Relaxed structures from a DFT study of the etch step *MgF + HF(g) → *MgF-F + H (on 1 O) (HF splitting its H-F bond; once the site has reacted with 1 HF) on bare MgO(100)

They can include metastable forms, forms that only their symmetry keeps from distorting, and reference structures, such as a clean host or a free molecule. Many lattices were held, and may come from another functional. Learned potentials proposed many of the starting structures, and made any amorphous part.

A slab (2 F, 2 H, 48 Mg and 48 O atoms), relaxed in r2SCAN+rVV10 with the first 32 atoms held:
100
Lattice="11.8655 0 0 0 11.8655 0 0 0 22.5" pbc="T T F"
O 1.464 1.476 6
O 4.431 1.476 6
O 7.397 1.476 6
O 10.364 1.476 6
Mg 2.948 2.96 6.04
Mg 5.915 2.96 6.04
Mg 8.881 2.96 6.04
Mg 11.847 2.96 6.04
O 1.464 4.442 6
O 4.431 4.442 6
O 7.397 4.442 6
O 10.364 4.442 6
Mg 2.948 5.926 6.04
Mg 5.915 5.926 6.04
Mg 8.881 5.926 6.04
Mg 11.847 5.926 6.04
O 1.464 7.408 6
O 4.431 7.408 6
O 7.397 7.408 6
O 10.364 7.408 6
Mg 2.948 8.892 6.04
Mg 5.915 8.892 6.04
Mg 8.881 8.892 6.04
Mg 11.847 8.892 6.04
O 1.464 10.375 6
O 4.431 10.375 6
O 7.397 10.375 6
O 10.364 10.375 6
Mg 2.948 11.859 6.04
Mg 5.915 11.859 6.04
Mg 8.881 11.859 6.04
Mg 11.847 11.859 6.04
Mg 1.449 1.465 8.041
O 0.008 0.009 8.146
O 2.932 0.017 8.138
Mg 4.44 1.474 8.125
Mg 7.415 1.463 8.126
Mg 10.352 1.458 8.132
O 2.925 2.935 8.148
O 0.011 2.951 8.125
O 5.903 2.96 8.115
O 8.878 2.97 8.103
Mg 1.463 4.446 8.12
Mg 4.441 4.45 8.111
Mg 7.398 4.442 8.112
Mg 10.351 4.452 8.104
O 2.948 5.917 8.115
O 5.912 5.925 8.111
O 8.878 5.927 8.107
O 11.85 5.92 8.111
Mg 1.463 7.413 8.109
Mg 4.436 7.41 8.113
Mg 7.4 7.414 8.11
Mg 10.36 7.414 8.113
O 2.953 8.893 8.11
O 5.914 8.889 8.111
O 8.875 8.883 8.105
O 11.853 8.887 8.106
Mg 1.456 10.374 8.13
Mg 4.447 10.365 8.109
Mg 7.415 10.383 8.13
Mg 10.348 10.381 8.126
O 5.906 11.858 8.116
O 8.88 11.857 8.115
O 4.418 1.474 10.24
O 7.384 1.486 10.222
O 10.383 1.53 10.153
Mg 3.015 3.024 10.207
Mg 5.937 2.958 10.191
Mg 8.871 2.951 10.183
Mg 11.763 3.03 10.173
O 1.462 4.43 10.237
O 7.396 4.446 10.222
O 4.441 4.454 10.231
O 10.351 4.468 10.216
Mg 2.95 5.942 10.189
Mg 5.923 5.931 10.188
Mg 8.877 5.932 10.185
Mg 11.838 5.943 10.186
O 1.466 7.404 10.222
O 4.431 7.407 10.226
O 7.397 7.405 10.223
O 10.365 7.4 10.22
Mg 2.95 8.88 10.186
Mg 5.927 8.89 10.191
Mg 8.879 8.895 10.19
Mg 11.842 8.882 10.186
O 10.354 10.319 10.176
O 1.491 10.38 10.212
O 4.448 10.361 10.223
O 7.388 10.367 10.229
Mg 3.021 11.784 10.19
Mg 5.943 11.853 10.194
Mg 11.747 11.757 10.307
Mg 8.883 11.863 10.379
O 1.524 1.519 10.492
H 1.234 1.318 11.405
F 11.741 0.255 12.237
F 9.407 0.103 12.366
H 10.445 0.197 12.385

A slab (2 F, 2 H, 48 Mg and 48 O atoms), relaxed in r2SCAN+rVV10 with the first 32 atoms held:
100
Lattice="11.8655 0 0 0 11.8655 0 0 0 22.5" pbc="T T F"
O 1.464 1.476 6
O 4.431 1.476 6
O 7.397 1.476 6
O 10.364 1.476 6
Mg 2.948 2.96 6.04
Mg 5.915 2.96 6.04
Mg 8.881 2.96 6.04
Mg 11.847 2.96 6.04
O 1.464 4.442 6
O 4.431 4.442 6
O 7.397 4.442 6
O 10.364 4.442 6
Mg 2.948 5.926 6.04
Mg 5.915 5.926 6.04
Mg 8.881 5.926 6.04
Mg 11.847 5.926 6.04
O 1.464 7.408 6
O 4.431 7.408 6
O 7.397 7.408 6
O 10.364 7.408 6
Mg 2.948 8.892 6.04
Mg 5.915 8.892 6.04
Mg 8.881 8.892 6.04
Mg 11.847 8.892 6.04
O 1.464 10.375 6
O 4.431 10.375 6
O 7.397 10.375 6
O 10.364 10.375 6
Mg 2.948 11.859 6.04
Mg 5.915 11.859 6.04
Mg 8.881 11.859 6.04
Mg 11.847 11.859 6.04
O 8.889 0.008 8.128
Mg 1.447 1.475 8.128
Mg 4.428 1.474 8.119
Mg 7.4 1.478 8.118
Mg 10.38 1.476 8.128
O 2.939 2.944 8.128
O 5.913 2.96 8.111
O 8.887 2.955 8.131
Mg 1.462 4.445 8.113
Mg 4.431 4.448 8.108
Mg 7.39 4.45 8.107
Mg 10.36 4.451 8.12
O 2.959 5.93 8.095
O 5.914 5.926 8.107
O 8.87 5.928 8.103
O 11.841 5.93 8.098
Mg 1.47 7.407 8.1
Mg 4.434 7.406 8.104
Mg 7.395 7.411 8.104
Mg 10.36 7.409 8.1
O 2.959 8.889 8.103
O 5.915 8.889 8.107
O 8.87 8.886 8.095
O 11.853 8.886 8.098
Mg 1.469 10.365 8.12
Mg 4.439 10.366 8.107
Mg 7.397 10.368 8.107
Mg 10.367 10.371 8.113
O 2.942 11.862 8.131
O 5.916 11.857 8.111
O 11.853 0.005 8.172
O 11.841 2.946 8.171
O 1.493 4.493 10.146
O 10.335 10.322 10.147
O 4.436 1.475 10.228
O 7.393 1.475 10.229
Mg 2.987 3.018 10.203
Mg 5.907 2.958 10.188
Mg 8.806 3.029 10.2
O 4.439 4.449 10.219
O 7.374 4.458 10.222
O 10.319 4.506 10.213
Mg 2.946 5.935 10.173
Mg 5.908 5.931 10.185
Mg 8.872 5.954 10.183
Mg 11.852 5.966 10.173
O 1.466 7.404 10.206
O 4.434 7.404 10.219
O 7.395 7.411 10.219
O 10.362 7.41 10.206
Mg 11.841 8.85 10.174
Mg 2.957 8.861 10.183
Mg 5.92 8.886 10.185
Mg 8.882 8.88 10.173
O 1.509 10.308 10.212
O 4.455 10.358 10.222
O 7.389 10.366 10.218
Mg 3.022 11.787 10.201
Mg 8.84 11.797 10.202
Mg 5.922 11.858 10.188
O 1.557 1.37 10.313
O 10.272 1.579 10.313
Mg 11.802 3.182 10.358
Mg 0.027 11.633 10.356
H 10.605 1.222 11.225
H 1.223 1.726 11.225
F 11.261 0.241 12.069
F 0.571 2.711 12.071

A slab (2 F, 2 H, 48 Mg and 48 O atoms), relaxed in r2SCAN+rVV10 with the first 32 atoms held:
100
Lattice="11.8655 0 0 0 11.8655 0 0 0 22.5" pbc="T T F"
O 1.464 1.476 6
O 4.431 1.476 6
O 7.397 1.476 6
O 10.364 1.476 6
Mg 2.948 2.96 6.04
Mg 5.915 2.96 6.04
Mg 8.881 2.96 6.04
Mg 11.847 2.96 6.04
O 1.464 4.442 6
O 4.431 4.442 6
O 7.397 4.442 6
O 10.364 4.442 6
Mg 2.948 5.926 6.04
Mg 5.915 5.926 6.04
Mg 8.881 5.926 6.04
Mg 11.847 5.926 6.04
O 1.464 7.408 6
O 4.431 7.408 6
O 7.397 7.408 6
O 10.364 7.408 6
Mg 2.948 8.892 6.04
Mg 5.915 8.892 6.04
Mg 8.881 8.892 6.04
Mg 11.847 8.892 6.04
O 1.464 10.375 6
O 4.431 10.375 6
O 7.397 10.375 6
O 10.364 10.375 6
Mg 2.948 11.859 6.04
Mg 5.915 11.859 6.04
Mg 8.881 11.859 6.04
Mg 11.847 11.859 6.04
O 2.938 0.008 8.133
Mg 1.445 1.479 8.079
Mg 4.437 1.473 8.116
Mg 7.404 1.476 8.107
Mg 10.374 1.475 8.139
O 2.941 2.944 8.127
O 5.909 2.959 8.11
O 8.876 2.964 8.106
O 11.862 2.95 8.15
Mg 1.453 4.437 8.131
Mg 7.401 4.444 8.11
Mg 10.362 4.442 8.118
Mg 4.441 4.454 8.102
O 2.95 5.922 8.111
O 5.915 5.927 8.109
O 8.876 5.928 8.107
O 11.847 5.925 8.112
Mg 1.464 7.409 8.109
Mg 4.432 7.408 8.112
Mg 7.4 7.41 8.108
Mg 10.361 7.408 8.112
O 2.952 8.893 8.112
O 5.914 8.89 8.11
O 8.877 8.888 8.106
O 11.848 8.891 8.111
Mg 1.455 10.377 8.132
Mg 4.44 10.365 8.105
Mg 7.402 10.372 8.111
Mg 10.363 10.377 8.119
O 5.91 11.856 8.111
O 8.876 11.853 8.106
O 0 0.003 8.151
O 4.437 1.476 10.232
O 7.392 1.475 10.219
O 10.34 1.479 10.182
Mg 3.026 3.034 10.166
Mg 5.934 2.959 10.184
Mg 8.867 2.957 10.182
O 1.48 4.439 10.219
O 7.392 4.442 10.221
O 4.45 4.455 10.218
O 10.331 4.478 10.215
Mg 2.946 5.936 10.186
Mg 5.919 5.929 10.185
Mg 8.877 5.931 10.186
Mg 11.843 5.939 10.188
O 1.465 7.404 10.222
O 4.431 7.407 10.225
O 7.395 7.408 10.224
O 10.364 7.408 10.222
Mg 2.946 8.875 10.187
Mg 5.922 8.887 10.186
Mg 8.878 8.888 10.185
Mg 11.844 8.877 10.189
O 10.336 10.339 10.207
O 1.48 10.366 10.223
O 4.45 10.359 10.223
O 7.395 10.374 10.222
Mg 3.021 11.78 10.183
Mg 5.935 11.855 10.186
Mg 8.876 11.86 10.184
O 1.591 1.454 10.344
Mg 11.74 3.054 10.347
Mg 11.757 11.764 10.34
H 1.384 1.601 11.284
F 11.824 0.281 12.318
F 0.147 2.552 12.266
H 11.807 1.37 12.4

A slab (2 F, 2 H, 48 Mg and 48 O atoms), relaxed in r2SCAN+rVV10 with the first 32 atoms held:
100
Lattice="11.8655 0 0 0 11.8655 0 0 0 22.5" pbc="T T F"
O 1.464 1.476 6
O 4.431 1.476 6
O 7.397 1.476 6
O 10.364 1.476 6
Mg 2.948 2.96 6.04
Mg 5.915 2.96 6.04
Mg 8.881 2.96 6.04
Mg 11.847 2.96 6.04
O 1.464 4.442 6
O 4.431 4.442 6
O 7.397 4.442 6
O 10.364 4.442 6
Mg 2.948 5.926 6.04
Mg 5.915 5.926 6.04
Mg 8.881 5.926 6.04
Mg 11.847 5.926 6.04
O 1.464 7.408 6
O 4.431 7.408 6
O 7.397 7.408 6
O 10.364 7.408 6
Mg 2.948 8.892 6.04
Mg 5.915 8.892 6.04
Mg 8.881 8.892 6.04
Mg 11.847 8.892 6.04
O 1.464 10.375 6
O 4.431 10.375 6
O 7.397 10.375 6
O 10.364 10.375 6
Mg 2.948 11.859 6.04
Mg 5.915 11.859 6.04
Mg 8.881 11.859 6.04
Mg 11.847 11.859 6.04
O 2.939 0.006 8.123
Mg 1.455 1.469 8.107
Mg 4.437 1.476 8.11
Mg 7.408 1.462 8.123
Mg 10.361 1.453 8.127
O 2.944 2.96 8.121
O 5.911 2.966 8.103
O 8.897 2.955 8.124
O 11.855 2.954 8.138
Mg 7.395 4.444 8.106
Mg 10.358 4.45 8.109
Mg 1.475 4.455 8.106
Mg 4.443 4.453 8.102
O 2.952 5.926 8.109
O 5.915 5.926 8.107
O 8.879 5.921 8.106
O 11.85 5.921 8.108
Mg 1.466 7.415 8.105
Mg 4.433 7.41 8.107
Mg 7.395 7.411 8.108
Mg 10.358 7.41 8.104
O 2.951 8.889 8.103
O 5.909 8.885 8.105
O 8.873 8.883 8.107
O 11.844 8.886 8.104
Mg 1.454 10.376 8.123
Mg 4.436 10.367 8.104
Mg 7.398 10.371 8.12
Mg 10.35 10.381 8.138
O 5.907 11.853 8.106
O 8.887 11.859 8.146
O 11.847 0.009 8.172
O 4.438 1.478 10.22
O 7.377 1.49 10.175
Mg 3.035 3.029 10.183
Mg 5.93 2.953 10.179
Mg 8.824 2.996 10.192
Mg 0.003 3.093 10.185
O 7.395 4.45 10.217
O 1.484 4.474 10.227
O 4.452 4.459 10.221
O 10.36 4.463 10.224
Mg 2.954 5.949 10.185
Mg 5.92 5.931 10.185
Mg 8.88 5.932 10.185
Mg 11.846 5.955 10.183
O 1.464 7.408 10.216
O 4.428 7.409 10.222
O 7.395 7.396 10.22
O 10.361 7.393 10.214
Mg 2.943 8.887 10.181
Mg 5.905 8.881 10.187
Mg 8.872 8.863 10.188
Mg 11.839 8.855 10.178
O 7.347 10.333 10.217
O 10.335 10.309 10.204
O 1.486 10.351 10.186
O 4.432 10.367 10.214
Mg 3.004 11.808 10.184
Mg 5.905 11.86 10.181
O 1.586 1.602 10.272
O 10.473 1.599 10.274
Mg 8.747 11.749 10.391
Mg 11.79 11.655 10.396
H 1.237 1.251 11.192
H 10.149 1.27 11.208
F 0.517 0.491 12.081
F 9.308 0.546 12.084
